Relaxed structures: Imm2 SrSi6N8(100) on Cmcm SnSe(010)

2 cells of SrSi6N8(100) on 5 of SnSe(010), with [001] along [10-2]; the film is strained by +2.5% and −1.5% in the plane and −0.3% along its normal. The learned potential PET-MAD placed the film on the substrate, for up to three pairs of terminations. DFT then relaxed up to 6 Å on each side of the interface, with the rest of the substrate held and the rest of the film rigid, and the same atoms of each slab alone.

The interface (80 N, 40 Se, 60 Si, 40 Sn and 10 Sr atoms), relaxed in r2SCAN+rVV10:
230
Lattice="-8.4568 4.2553 0 -4.2284 -8.5105 0 0 0 56" pbc="T T F"
Sn -11.764 -4.422 6.634
Sn -7.536 -4.422 6.634
Sn -3.308 -4.422 6.634
Sn -7.536 -0.167 6.634
Sn -3.308 -0.167 6.634
Se -5.265 -6.454 6.88
Se -9.493 -2.199 6.88
Se -5.265 -2.199 6.88
Se -9.493 2.057 6.88
Se -5.265 2.057 6.88
Se -11.612 -4.332 9.335
Se -7.384 -4.332 9.335
Se -3.156 -4.332 9.335
Se -7.384 -0.076 9.335
Se -3.156 -0.076 9.335
Sn -5.438 -6.571 9.583
Sn -9.666 -2.316 9.583
Sn -5.438 -2.316 9.583
Sn -1.209 -2.316 9.583
Sn -5.438 1.939 9.583
Sn -7.4 -6.383 12.571
Sn -3.171 -6.383 12.571
Sn -7.4 -2.128 12.571
Sn -3.171 -2.128 12.571
Sn -7.4 2.128 12.571
Se -9.514 -4.255 12.817
Se -5.285 -4.255 12.817
Se -9.514 0 12.817
Se -5.285 0 12.817
Se -1.057 0 12.817
Se -7.4 -6.383 15.277
Se -3.171 -6.383 15.277
Se -7.4 -2.128 15.277
Se -3.171 -2.128 15.277
Se -7.4 2.128 15.277
Sn -9.514 -4.255 15.523
Sn -5.285 -4.255 15.523
Sn -9.514 0 15.523
Sn -5.285 0 15.523
Sn -1.057 0 15.523
Sn -11.628 -4.255 18.44
Sn -7.4 -4.255 18.44
Sn -3.171 -4.255 18.44
Sn -7.4 0 18.44
Sn -3.171 0 18.44
Se -5.285 -6.383 18.686
Se -9.514 -2.128 18.686
Se -5.285 -2.128 18.686
Se -1.057 -2.128 18.686
Se -5.286 2.128 18.686
Se -11.628 -4.255 21.146
Se -7.4 -4.255 21.146
Se -3.171 -4.255 21.146
Se -7.4 0 21.146
Se -3.171 0 21.146
Sn -5.285 -6.383 21.392
Sn -9.514 -2.128 21.392
Sn -5.285 -2.128 21.392
Sn -1.057 -2.128 21.392
Sn -5.286 2.128 21.392
Sn -7.577 -1.206 24.013
Sn -3.174 -5.685 24.148
Sn -3.169 -1.152 24.188
Se -9.586 -3.909 24.318
Se -9.622 0.477 24.415
Sn -7.476 -5.673 24.471
Se -5.344 -3.987 24.62
Se -5.477 0.408 24.735
Se -1.306 0.258 25.4
Sn -6.664 2.802 25.732
Se -6.928 -2.064 26.81
Se -2.74 -5.385 26.857
Sn -4.018 -2.956 26.879
Se -8.447 -5.83 27.209
Sn -1.233 -1.615 27.457
Sn -8.489 -3.562 28.282
Sn -6.796 0.06 28.32
Sn -4.374 -6.303 28.588
Se -11.956 -4.471 28.7
Se -3.105 -0.046 28.652
N -4.512 -3.066 29.122
N -8.721 -0.774 29.354
Si -5.548 -4.208 29.857
Si -9.77 -2.006 29.867
Si -4.3 -1.517 29.874
N -7.21 -3.887 30.012
N -2.941 -5.885 30.093
N -5.713 -0.596 30.071
N -1.31 -2.374 30.199
Si -8.697 0.662 30.156
Si -7.597 -2.964 31.438
Si -3.315 -4.974 31.481
N -5.037 -4.699 31.466
Si -2.307 -2.8 31.49
N -9.31 -2.675 31.451
N -3.62 -1.67 31.504
Si -6.593 -0.8 31.502
N -7.75 0.515 31.578
Sr -2.756 1.193 31.67
Sr -7.036 3.43 31.714
N -3.045 -5.951 32.922
N -7.291 -3.886 32.887
N -5.642 -0.465 32.948
N -1.422 -2.582 33.006
Si -5.607 -4.253 33.073
Si -9.826 -2.142 33.059
Si -4.304 -1.555 33.103
N -0.498 0.189 33.09
Si -8.52 0.596 33.148
N -4.715 2.284 33.071
Si -4.257 -6.84 33.794
Si -8.495 -4.748 33.786
N -4.709 -3.031 33.806
Si -1.407 -1.056 33.817
N -8.9 -0.921 33.766
Si -5.631 1.049 33.798
N -5.615 -5.77 33.959
N -9.848 -3.658 33.954
N -3.082 -0.609 33.965
N -7.296 1.51 33.999
N -3.569 -6.984 35.408
Si -6.541 -6.049 35.408
N -7.798 -4.857 35.408
Sr -2.771 -3.98 35.406
Si -10.769 -3.922 35.408
Sr -6.999 -1.852 35.406
N -0.857 -1.517 35.406
Si -3.383 0.315 35.407
N -5.086 0.611 35.406
Si -7.612 2.442 35.407
N -5.607 -5.745 36.842
N -9.835 -3.618 36.842
N -3.059 -0.616 36.84
N -7.287 1.512 36.84
Si -4.268 -6.844 37.014
Si -8.496 -4.716 37.014
N -4.682 -3.004 37.038
Si -1.383 -1.042 37.013
N -8.91 -0.876 37.038
Si -5.611 1.086 37.013
Si -5.612 -4.231 37.721
Si -9.84 -2.103 37.721
Si -4.266 -1.523 37.721
N -0.453 0.185 37.697
Si -8.495 0.605 37.721
N -4.682 2.312 37.697
N -3.061 -5.937 37.894
N -7.29 -3.809 37.894
N -1.378 -2.554 37.895
N -5.606 -0.427 37.895
Si -3.383 -5.004 39.327
N -5.086 -4.709 39.327
Si -7.612 -2.877 39.327
Si -2.312 -2.858 39.328
N -9.314 -2.581 39.327
N -3.569 -1.665 39.328
Si -6.541 -0.73 39.328
N -7.798 0.462 39.328
Sr -2.771 1.34 39.326
Sr -6.999 3.467 39.326
N -3.059 -5.935 40.761
N -7.287 -3.807 40.761
N -1.378 -2.554 40.762
N -5.607 -0.426 40.762
Si -5.611 -4.233 40.933
Si -9.839 -2.106 40.933
Si -4.268 -1.525 40.934
Si -8.496 0.603 40.934
N -0.454 0.187 40.958
N -4.682 2.315 40.958
Si -4.266 -6.842 41.641
Si -8.495 -4.714 41.641
N -4.682 -3.007 41.617
Si -1.384 -1.039 41.642
N -8.91 -0.879 41.617
Si -5.612 1.089 41.642
N -5.606 -5.746 41.815
N -9.835 -3.618 41.815
N -3.061 -0.618 41.814
N -7.29 1.51 41.814
N -3.569 -6.984 43.248
Si -6.541 -6.049 43.249
N -7.798 -4.857 43.248
Sr -2.771 -3.98 43.246
Si -10.769 -3.922 43.249
Sr -6.999 -1.852 43.246
N -0.857 -1.517 43.247
Si -3.383 0.315 43.247
N -5.086 0.611 43.247
Si -7.612 2.442 43.247
N -5.622 -5.761 44.693
N -9.85 -3.634 44.693
N -3.059 -0.6 44.686
N -7.287 1.527 44.686
Si -4.256 -6.828 44.848
Si -8.484 -4.7 44.848
Si -1.392 -1.062 44.845
Si -5.62 1.066 44.845
N -4.659 -3.021 44.917
N -8.887 -0.893 44.917
Si -5.609 -4.242 45.571
Si -9.838 -2.114 45.571
Si -4.26 -1.524 45.565
N -0.498 0.204 45.558
Si -8.489 0.604 45.565
N -4.726 2.332 45.558
N -3.057 -5.935 45.725
N -7.285 -3.808 45.725
N -1.379 -2.561 45.719
N -5.607 -0.434 45.719
Sr -2.792 1.348 46.882
Sr -7.02 3.476 46.882
N -5.088 -4.795 47.18
N -9.316 -2.668 47.18
N -3.499 -1.61 47.172
N -7.727 0.518 47.172
Si -3.377 -5.103 47.262
Si -7.606 -2.975 47.262
Si -2.229 -2.797 47.26
Si -6.457 -0.67 47.26
N -3.08 -6.148 48.57
N -7.308 -4.021 48.57
Si -5.675 -3.975 48.585
N -1.208 -2.41 48.568
Si -9.903 -1.847 48.585
Si -4.505 -1.626 48.578
N -5.437 -0.282 48.568
Si -8.734 0.502 48.578
N -4.569 -3.057 49.372
N -8.797 -0.929 49.372

The strained slab of Imm2 SrSi6N8(100) alone (80 N, 60 Si and 10 Sr atoms), relaxed in r2SCAN+rVV10:
150
Lattice="-8.4568 4.2553 0 -4.2284 -8.5105 0 0 0 33.6" pbc="T T F"
N -4.633 -3.026 6.735
N -8.861 -0.898 6.735
Si -5.702 -3.958 7.546
Si -9.931 -1.83 7.546
Si -4.535 -1.613 7.548
Si -8.763 0.515 7.548
N -3.11 -6.152 7.577
N -7.338 -4.025 7.577
N -1.223 -2.383 7.584
N -5.452 -0.256 7.584
Si -3.386 -5.079 8.865
Si -7.615 -2.952 8.865
Si -2.257 -2.807 8.867
Si -6.485 -0.679 8.867
N -5.09 -4.752 8.961
N -9.318 -2.624 8.961
N -3.536 -1.634 8.965
N -7.764 0.493 8.965
Sr -2.833 1.362 9.198
Sr -7.061 3.49 9.198
N -3.07 -5.912 10.413
N -7.299 -3.784 10.413
N -1.405 -2.563 10.416
N -5.633 -0.435 10.416
Si -5.624 -4.224 10.567
Si -9.852 -2.097 10.567
Si -4.284 -1.522 10.57
N -0.504 0.208 10.562
Si -8.512 0.606 10.57
N -4.732 2.336 10.562
N -4.68 -3.009 11.248
N -8.909 -0.882 11.248
Si -4.273 -6.818 11.27
Si -8.501 -4.69 11.27
Si -1.409 -1.053 11.27
Si -5.638 1.075 11.27
N -5.641 -5.753 11.437
N -9.87 -3.626 11.437
N -3.076 -0.587 11.439
N -7.305 1.541 11.439
N -3.588 -6.975 12.88
Si -6.56 -6.04 12.88
N -7.816 -4.847 12.88
Sr -2.789 -3.97 12.878
Si -10.788 -3.912 12.88
Sr -7.018 -1.843 12.878
N -0.876 -1.508 12.878
Si -3.402 0.324 12.879
N -5.105 0.62 12.878
Si -7.631 2.452 12.879
N -5.626 -5.736 14.314
N -9.854 -3.608 14.314
N -3.078 -0.606 14.312
N -7.306 1.521 14.312
Si -4.287 -6.834 14.486
Si -8.515 -4.707 14.486
N -4.701 -2.995 14.51
Si -1.401 -1.032 14.485
N -8.929 -0.867 14.51
Si -5.63 1.095 14.485
Si -5.631 -4.221 15.193
Si -9.859 -2.094 15.193
Si -4.285 -1.514 15.193
N -0.472 0.194 15.169
Si -8.514 0.614 15.193
N -4.701 2.322 15.169
N -3.08 -5.927 15.366
N -7.309 -3.8 15.366
N -1.397 -2.545 15.367
N -5.625 -0.418 15.367
Si -3.402 -4.995 16.799
N -5.105 -4.699 16.799
Si -7.631 -2.867 16.799
Si -2.331 -2.849 16.8
N -9.333 -2.572 16.799
N -3.588 -1.656 16.8
Si -6.56 -0.721 16.8
N -7.816 0.472 16.8
Sr -2.789 1.349 16.798
Sr -7.018 3.476 16.798
N -3.078 -5.925 18.233
N -7.306 -3.798 18.233
N -1.397 -2.544 18.234
N -5.626 -0.417 18.234
Si -5.63 -4.224 18.405
Si -9.858 -2.096 18.405
Si -4.287 -1.515 18.406
N -0.472 0.197 18.43
Si -8.515 0.612 18.406
N -4.701 2.324 18.43
Si -4.285 -6.833 19.113
Si -8.514 -4.705 19.113
N -4.701 -2.997 19.09
Si -1.402 -1.03 19.114
N -8.929 -0.87 19.09
Si -5.631 1.098 19.114
N -5.625 -5.737 19.287
N -9.854 -3.609 19.287
N -3.08 -0.608 19.286
N -7.309 1.519 19.286
N -3.588 -6.975 20.721
Si -6.56 -6.04 20.721
N -7.816 -4.847 20.721
Sr -2.789 -3.97 20.718
Si -10.788 -3.912 20.721
Sr -7.018 -1.843 20.718
N -0.876 -1.508 20.719
Si -3.402 0.324 20.719
N -5.105 0.62 20.719
Si -7.631 2.452 20.719
N -5.641 -5.752 22.165
N -9.869 -3.624 22.165
N -3.078 -0.591 22.158
N -7.306 1.537 22.158
Si -4.275 -6.818 22.32
Si -8.503 -4.691 22.32
Si -1.411 -1.053 22.317
Si -5.639 1.075 22.317
N -4.678 -3.011 22.39
N -8.906 -0.884 22.39
Si -5.628 -4.232 23.043
Si -9.857 -2.105 23.043
Si -4.279 -1.515 23.037
N -0.516 0.213 23.03
Si -8.507 0.613 23.037
N -4.745 2.341 23.03
N -3.076 -5.926 23.197
N -7.304 -3.798 23.197
N -1.398 -2.552 23.191
N -5.626 -0.424 23.191
Sr -2.811 1.358 24.354
Sr -7.039 3.485 24.354
N -3.518 -1.601 24.644
N -7.746 0.527 24.644
Si -3.396 -5.094 24.734
N -5.107 -4.786 24.652
Si -7.625 -2.966 24.734
Si -2.248 -2.788 24.732
N -9.335 -2.658 24.652
Si -6.476 -0.661 24.732
N -3.099 -6.139 26.042
N -7.327 -4.011 26.042
N -1.227 -2.4 26.04
N -5.456 -0.273 26.04
Si -5.694 -3.965 26.058
Si -9.922 -1.838 26.058
Si -4.524 -1.616 26.05
Si -8.753 0.511 26.05
N -4.588 -3.047 26.844
N -8.816 -0.92 26.844
